Relaxed structures from a DFT study of an O vacancy near the interface of nitrided SiO2 on the polar faces of 4H-SiC

They can include metastable forms and reference structures, such as a clean host or a free molecule. Learned potentials proposed many of the starting structures, and made any amorphous part.

A periodic cell (C166H6N26O123Si244, charge +2), relaxed in HSE06:
565
Lattice="10.6704 11.089 0 -11.524 11.089 0 -0.4669 -0.38 26.8402" pbc="T T T"
C 7.56 11.778 0.556
C 3.287 7.281 0.708
C 0.202 7.936 0.699
C -3.561 11.762 0.653
C -9.499 13.14 0.731
C 1.614 13.14 0.736
C 2.853 18.371 0.703
C -0.235 19.009 0.693
C -0.972 2.931 0.818
C -4.768 6.512 0.764
C -1.409 13.993 0.791
C -5.187 17.589 0.762
C 1.209 5.05 0.884
N -2.735 8.78 0.92
N 8.369 8.771 0.908
N -5.701 9.55 0.904
N 5.403 9.553 0.891
N -0.563 10.96 0.916
N 4.579 12.455 0.949
C 0.773 16.132 0.868
N -0.982 22.045 0.917
N -1.854 5.816 1.031
N -8.652 10.236 0.963
N 2.448 10.238 0.962
N -6.519 12.455 0.959
N -4.43 14.652 0.958
N 6.666 14.688 0.991
N -7.336 15.36 0.993
N 3.763 15.362 0.994
N -2.28 16.894 1.023
Si -6.083 7.834 1.318
Si 5.025 7.844 1.307
Si -1.055 9.271 1.329
Si -4.02 9.953 1.331
Si 7.101 9.997 1.276
Si 9.299 12.212 1.327
Si 1.555 19.623 1.35
Si -1.484 20.363 1.313
Si 0.757 3.325 1.447
Si 2.938 5.51 1.446
Si -3.058 7.058 1.43
Si 1.99 8.539 1.354
Si -6.974 10.738 1.403
Si 4.141 10.747 1.389
Si -9.954 11.402 1.382
Si 1.158 11.4 1.383
Si -1.773 12.206 1.365
Si 6.256 12.981 1.37
Si -7.78 13.673 1.394
Si 3.342 13.669 1.397
Si 0.341 14.407 1.436
Si -2.742 15.214 1.449
Si -5.694 15.857 1.448
Si 2.512 16.592 1.437
Si -3.482 18.155 1.424
Si -2.326 4.125 1.456
Si -0.166 6.24 1.49
Si -4.89 12.99 1.456
Si 5.413 15.856 1.453
Si -0.593 17.325 1.49
C -6.112 7.763 3.222
C 4.993 7.763 3.214
C 1.99 8.488 3.245
C -0.975 9.23 3.229
C -3.977 10.016 3.225
C 7.127 10.02 3.199
C -1.846 12.211 3.242
C 9.255 12.213 3.227
C 1.557 19.576 3.242
C -1.401 20.317 3.221
C 0.743 3.325 3.309
C -2.269 4.079 3.317
C 2.881 5.555 3.309
C -0.123 6.28 3.336
C -3.124 7.048 3.298
C -6.962 10.724 3.277
C 4.14 10.723 3.268
C -9.949 11.459 3.266
C 1.148 11.458 3.264
C -4.821 12.936 3.298
C 6.283 12.936 3.256
C -7.816 13.671 3.281
C 3.285 13.672 3.28
C 0.311 14.41 3.297
C -2.697 15.16 3.307
C -5.666 15.901 3.309
C 5.426 15.911 3.315
C 2.448 16.644 3.302
C -0.552 17.364 3.334
C -3.548 18.134 3.292
Si 0.295 1.597 3.9
Si 2.447 3.823 3.931
Si -0.554 4.552 3.938
Si -3.544 5.318 3.938
Si 4.582 6.055 3.917
Si 1.588 6.779 3.924
Si -1.411 7.527 3.924
Si -4.407 8.279 3.89
Si 6.697 8.291 3.875
Si -7.398 8.994 3.886
Si 3.708 8.997 3.88
Si 0.722 9.728 3.891
Si -2.261 10.471 3.875
Si 8.835 10.479 3.858
Si -5.261 11.212 3.919
Si 5.849 11.221 3.893
Si 2.861 11.949 3.909
Si -8.246 11.951 3.915
Si -0.124 12.684 3.906
Si -3.117 13.435 3.922
Si 7.979 13.432 3.904
Si -6.112 14.177 3.932
Si 5.001 14.171 3.914
Si 2.024 14.91 3.924
Si -0.979 15.641 3.936
Si -3.969 16.41 3.935
Si 4.15 17.14 3.921
Si 1.158 17.867 3.923
Si -1.838 18.62 3.92
Si 0.289 20.819 3.889
C 0.299 1.601 5.787
C 2.446 3.829 5.809
C -0.55 4.563 5.812
C -3.543 5.319 5.813
C 4.581 6.056 5.8
C 1.587 6.785 5.808
C -1.412 7.532 5.803
C -4.407 8.275 5.787
C 6.694 8.277 5.778
C -7.391 8.998 5.787
C 3.71 8.997 5.782
C 0.725 9.73 5.782
C -2.264 10.473 5.77
C 8.835 10.474 5.761
C -5.253 11.22 5.804
C 5.848 11.221 5.789
C -8.236 11.958 5.802
C 2.862 11.956 5.796
C -0.128 12.69 5.788
C -3.113 13.434 5.801
C 7.984 13.433 5.792
C -6.096 14.179 5.808
C 5.005 14.177 5.797
C 2.017 14.918 5.802
C -0.979 15.65 5.81
C -3.968 16.406 5.81
C 4.149 17.146 5.802
C 1.158 17.874 5.807
C -1.838 18.621 5.801
C 0.298 20.82 5.782
Si 0.734 3.329 6.417
Si -2.266 4.077 6.413
Si 2.876 5.558 6.423
Si -0.128 6.298 6.417
Si -3.12 7.042 6.428
Si -6.108 7.777 6.429
Si 4.995 7.779 6.424
Si 2.009 8.507 6.429
Si -0.979 9.251 6.421
Si -3.971 9.991 6.422
Si 7.128 9.994 6.412
Si -6.962 10.723 6.429
Si 4.141 10.723 6.419
Si -9.946 11.453 6.409
Si 1.156 11.452 6.406
Si -1.834 12.192 6.407
Si 9.262 12.193 6.4
Si -4.82 12.944 6.433
Si 6.28 12.943 6.422
Si -7.801 13.684 6.426
Si 3.3 13.684 6.416
Si 0.308 14.419 6.416
Si -2.692 15.169 6.418
Si -5.673 15.91 6.434
Si 5.423 15.907 6.429
Si 2.446 16.647 6.422
Si -0.557 17.388 6.417
Si -3.546 18.135 6.425
Si 1.577 19.597 6.433
Si -1.408 20.342 6.418
C -1.406 1.101 8.276
C 0.738 3.334 8.296
C -2.269 4.087 8.281
C -5.25 4.82 8.313
C 2.88 5.561 8.299
C -0.132 6.306 8.289
C -3.116 7.043 8.316
C -6.106 7.775 8.316
C 4.993 7.775 8.313
C -9.092 8.51 8.327
C 2.007 8.509 8.323
C -0.977 9.258 8.309
C -3.97 9.992 8.309
C 7.128 9.992 8.303
C -6.959 10.725 8.321
C 4.14 10.725 8.312
C -9.938 11.451 8.286
C 1.159 11.451 8.282
C -1.834 12.191 8.28
C 6.28 12.949 8.308
C -4.818 12.95 8.316
C -7.79 13.691 8.3
C 3.307 13.691 8.291
C 0.31 14.424 8.293
C -2.697 15.177 8.285
C -5.675 15.91 8.318
C 2.451 16.649 8.297
C -0.56 17.396 8.29
C -3.542 18.132 8.315
C -1.404 20.348 8.309
Si -1.003 2.836 8.866
Si -3.965 3.591 8.935
Si 1.165 5.095 8.891
Si -1.828 5.803 8.932
Si -4.825 6.545 8.946
Si -2.683 8.77 8.941
Si 5.422 9.494 8.947
Si -11.639 10.982 8.938
Si -0.54 10.982 8.935
Si -3.537 11.717 8.938
Si 7.561 11.716 8.934
Si -6.527 12.454 8.949
Si 4.571 12.454 8.938
Si -9.488 13.165 8.893
Si 1.61 13.165 8.887
Si -1.43 13.927 8.867
Si -4.392 14.681 8.943
Si 3.718 15.415 8.949
Si 0.738 16.185 8.891
Si -2.255 16.894 8.936
Si -5.25 17.636 8.948
Si -3.11 19.861 8.941
Si -7.81 7.277 8.961
Si 3.29 7.279 8.96
Si 0.295 8.018 8.95
Si -5.678 9.493 8.952
Si -8.667 10.233 8.963
Si 2.432 10.233 8.956
Si -7.379 15.415 8.954
Si -0.134 19.109 8.955
C -1.009 2.837 10.712
C 1.621 13.158 10.746
C -1.436 13.928 10.713
C 0.742 16.2 10.749
C -3.957 3.599 10.825
C 1.168 5.11 10.75
C -1.824 5.803 10.829
C -4.82 6.547 10.838
C -2.679 8.782 10.831
C -5.681 9.485 10.849
C 5.417 9.486 10.845
C -11.627 10.995 10.841
C -0.531 10.993 10.836
C -3.533 11.725 10.832
C 7.565 11.724 10.827
C -6.528 12.458 10.843
C 4.568 12.457 10.83
C -9.473 13.158 10.752
C -4.383 14.689 10.836
C -2.249 16.892 10.836
C -5.246 17.638 10.842
C -3.105 19.871 10.833
C -7.815 7.272 10.865
C 3.281 7.273 10.866
C 0.284 8.016 10.854
C -8.669 10.231 10.874
C 2.426 10.231 10.866
C -7.374 15.421 10.861
C 3.722 15.42 10.855
C -0.144 19.108 10.861
Si 0.735 3.336 11.142
Si 0.31 14.427 11.14
Si -1.384 1.147 11.431
Si -2.229 4.067 11.43
Si -3.105 7.05 11.43
Si -3.976 10.002 11.448
Si -1.81 12.237 11.426
Si -4.82 12.965 11.445
Si 6.276 12.964 11.432
Si -2.654 15.156 11.437
Si -3.53 18.141 11.435
Si -5.229 4.824 11.473
Si 2.845 5.544 11.491
Si -0.122 6.278 11.483
Si -6.109 7.753 11.492
Si 4.988 7.756 11.494
Si -9.11 8.496 11.49
Si 1.985 8.499 11.486
Si -0.972 9.279 11.462
Si 7.123 10.003 11.45
Si -6.952 10.728 11.468
Si 4.143 10.73 11.458
Si -9.929 11.488 11.508
Si 1.167 11.487 11.5
Si -7.816 13.694 11.468
Si 3.28 13.692 11.457
Si -5.656 15.916 11.479
Si 2.42 16.632 11.491
Si -0.543 17.368 11.488
Si -1.401 20.374 11.475
C 0.739 3.334 12.865
C 0.313 14.424 12.863
C -1.364 1.178 13.325
C -2.191 4.058 13.345
C -3.095 7.066 13.295
C -3.979 10.015 13.335
C 7.115 10.015 13.335
C 4.141 10.719 13.348
C -1.789 12.265 13.321
C -4.832 12.98 13.321
C 6.261 12.979 13.299
C -3.519 18.155 13.299
C -5.187 4.838 13.385
C 2.823 5.51 13.428
C -0.134 6.257 13.436
C -6.125 7.727 13.412
C 4.969 7.731 13.417
C -9.125 8.489 13.376
C 1.963 8.493 13.375
C -0.973 9.312 13.366
C -6.948 10.717 13.364
C -7.828 13.713 13.38
C 3.264 13.707 13.365
C -2.615 15.145 13.357
C -5.614 15.932 13.393
C 2.402 16.597 13.43
C -0.549 17.346 13.441
C -1.404 20.41 13.383
C -9.922 11.515 13.5
C 1.169 11.514 13.491
Si 0.361 1.848 13.89
Si -2.686 2.367 13.905
Si 2.21 3.745 13.885
Si -0.373 4.387 13.888
Si -3.429 5.338 13.912
Si -1.419 7.592 13.948
Si -7.41 8.985 13.931
Si 3.682 8.994 13.923
Si -2.273 10.549 13.899
Si 8.809 10.563 13.936
Si -5.253 11.254 13.948
Si 5.836 11.257 13.936
Si -0.062 12.937 13.884
Si -3.103 13.452 13.918
Si 1.789 14.831 13.879
Si -0.794 15.479 13.89
Si -3.855 16.43 13.92
Si -1.837 18.68 13.948
Si -6.539 5.968 14.047
Si 4.552 5.972 14.049
Si -4.394 8.268 13.96
Si 6.704 8.273 13.965
Si -8.175 11.988 14.011
Si 2.915 11.986 14
Si -6.093 14.233 13.992
Si 5 14.223 13.974
Si 1.557 6.739 14.069
Si -10.372 9.752 14.069
Si 0.716 9.758 14.066
Si 1.144 17.827 14.087
C 0.73 3.311 15.179
C 0.309 14.397 15.177
H -4.382 8.27 15.441
H 6.721 8.27 15.445
O -2.7 2.213 15.542
O -3.137 5.473 15.527
O 3.463 8.972 15.545
O -2.48 10.704 15.543
O -3.566 16.55 15.536
O -7.608 8.941 15.553
O 8.561 10.757 15.569
O -7.833 12.075 15.632
O 3.226 12.07 15.623
O -3.087 13.262 15.566
O 4.549 5.686 15.692
N -1.604 7.809 15.668
N -5.17 11.507 15.712
N 5.889 11.514 15.679
N 4.955 14.205 15.736
O 4.141 16.781 15.69
N -2.001 18.875 15.661
N 1.594 6.817 15.844
N 0.712 9.462 15.833
N -6.11 14.219 15.762
N 0.319 20.531 15.817
N 1.203 17.892 15.872
Si -3.526 11.809 16.142
Si 7.511 11.87 16.171
H 0.71 3.285 16.267
Si -8.963 8.446 16.294
Si 2.113 8.442 16.264
Si -6.422 12.579 16.285
Si 4.647 12.568 16.272
H 0.294 14.372 16.265
Si -2.114 6.344 16.419
Si -2.542 17.433 16.422
O -0.746 5.479 16.707
Si -0.654 8.818 16.702
Si -6.496 15.615 16.737
Si 4.604 15.594 16.713
O -1.18 16.56 16.734
Si -1.04 19.881 16.688
Si 0.591 6.304 17.175
Si 0.177 17.37 17.188
O -4.945 5.168 17.695
O -2.871 6.799 17.745
O 0.001 7.737 17.731
O -3.344 11.79 17.738
O 7.523 12.017 17.747
O -5.432 16.345 17.745
O -3.334 17.92 17.715
O -0.372 18.81 17.726
O 2.607 8.312 17.781
O -8.479 8.451 17.822
O -7.58 15.022 17.834
O 3.522 15.047 17.834
O -1.775 20.778 17.817
O -1.39 9.737 17.896
O -6.567 12.616 17.909
O 4.506 12.628 17.89
Si -4.201 6.332 18.511
Si -4.706 17.589 18.48
O 1.144 5.704 18.602
O 5.888 7.822 18.588
O 0.708 16.777 18.63
O -5.129 7.656 18.695
Si -7.542 13.664 18.717
Si 3.601 13.695 18.727
O 0.284 0.64 18.777
O -0.207 11.862 18.905
O -9.025 13.061 18.861
O 2.105 13.09 18.874
O 1.927 10.387 19.097
Si -1.053 10.534 19.228
Si 10.002 10.48 19.194
Si -3.955 11.542 19.166
Si 7.216 11.54 19.243
Si 2.443 8.856 19.266
O -4.974 10.324 19.273
O 6.012 10.454 19.283
Si -8.594 8.883 19.354
O -8.993 10.444 19.389
Si -9.81 11.837 19.523
Si 1.336 11.839 19.464
Si -5.523 8.827 19.717
Si 5.493 8.963 19.674
O 8.571 10.868 19.764
O -4.286 12.953 19.833
O -3.641 5.806 19.923
O 3.9 8.944 19.935
Si 0.683 6.409 20.023
O -7.098 8.829 19.99
O -4.155 17.224 19.954
Si 0.25 17.531 20.029
O -0.952 6.255 20.132
O 1.435 7.873 20.082
O -2.498 11.094 20.054
O 7.029 12.884 20.114
O -1.4 17.48 20.106
O 1.062 18.953 20.108
O -7.006 13.827 20.228
O 4.179 13.859 20.217
O -2.734 15.151 20.424
O -0.378 9.814 20.527
O -0.804 20.934 20.544
Si -2.764 16.78 20.641
Si -2.282 5.549 20.763
O -2.148 3.932 20.923
Si -3.719 14.005 20.956
O -4.739 8.534 21.098
O 6.16 8.543 21.071
O 1.211 11.852 21.092
O -10.122 12.003 21.118
Si -3.164 2.735 21.348
O 1.194 5.698 21.391
O 0.691 16.777 21.401
Si -6.426 13.735 21.717
Si 4.717 13.688 21.729
O -5.025 14.569 21.711
Si -10.89 10.727 21.798
Si 0.316 10.679 21.761
Si -2.449 11.509 21.792
O -2.836 13.041 21.922
O 6.119 14.485 21.883
O 7.639 10.409 22.147
O -2.537 6.218 22.204
O -5.99 12.231 22.189
O 5.049 12.154 22.156
O -2.948 17.062 22.213
Si 6.619 9.208 22.448
O -3.528 10.527 22.385
O -1.013 11.315 22.439
O -2.463 1.84 22.501
Si -4.483 9.219 22.515
O -0.561 0.088 22.762
O -9.816 9.979 22.761
O -7.504 14.212 22.788
O 3.587 14.184 22.752
O 1.179 9.91 22.863
Si 1.292 5.786 22.995
Si 8.548 11.425 22.997
Si 0.839 16.842 23.005
O -5.84 9.793 23.151
O 7.351 8.089 23.301
O 5.367 9.805 23.27
Si -3.795 17.637 23.448
O 1.846 4.369 23.506
Si -3.357 6.637 23.505
O 2.338 6.92 23.465
O -3.756 8.203 23.477
Si -6.246 11.306 23.48
Si 4.881 11.315 23.53
O 1.441 15.435 23.491
O 1.85 18.009 23.469
O -4.69 5.745 23.678
O -5.131 16.748 23.679
O -0.092 6.105 23.754
O 3.305 11.275 23.812
O -0.541 17.091 23.791
O -7.782 11.346 23.857
Si 3.18 3.673 24.049
Si 2.79 14.748 24.02
Si -9.061 10.389 24.134
Si 2.054 10.351 24.178
O -6.537 7.327 24.642
O 8.189 11.101 24.559
O 4.594 7.31 24.68
O 4.191 4.684 24.797
Si -5.81 5.888 24.826
Si 5.296 5.859 24.837
O -2.443 6.563 24.808
Si -8.13 7.536 24.782
Si 3 7.514 24.803
O -5.304 11.779 24.773
O 5.708 11.947 24.79
O 3.782 15.785 24.759
O -2.904 17.618 24.777
O 2.578 9.048 24.934
O -8.521 9.083 24.885
Si -0.967 6.045 25.115
O -9.997 11.245 25.118
O 1.126 11.23 25.15
O -8.882 13.64 25.077
O 2.278 13.63 25.074
Si -1.452 17.07 25.122
O -0.051 2.175 25.231
O -3.049 13.051 25.202
O -0.386 13.272 25.21
O -2.825 2.354 25.366
O -1.705 15.47 25.447
O -1.139 4.47 25.484
Si 7.174 11.943 25.519
Si 1.422 1.666 25.697
Si 1.075 12.749 25.708
Si -1.37 2.908 25.843
Si -4.141 12.057 25.799
Si -1.732 13.906 25.817
O 2.551 6.709 26.142
O -0.294 7.137 26.145
O 2.111 17.831 26.135
O -5.006 5.915 26.217
O -5.411 16.947 26.222
O -0.759 18.151 26.152
H 0.78 4.676 26.635
H 0.349 15.766 26.618
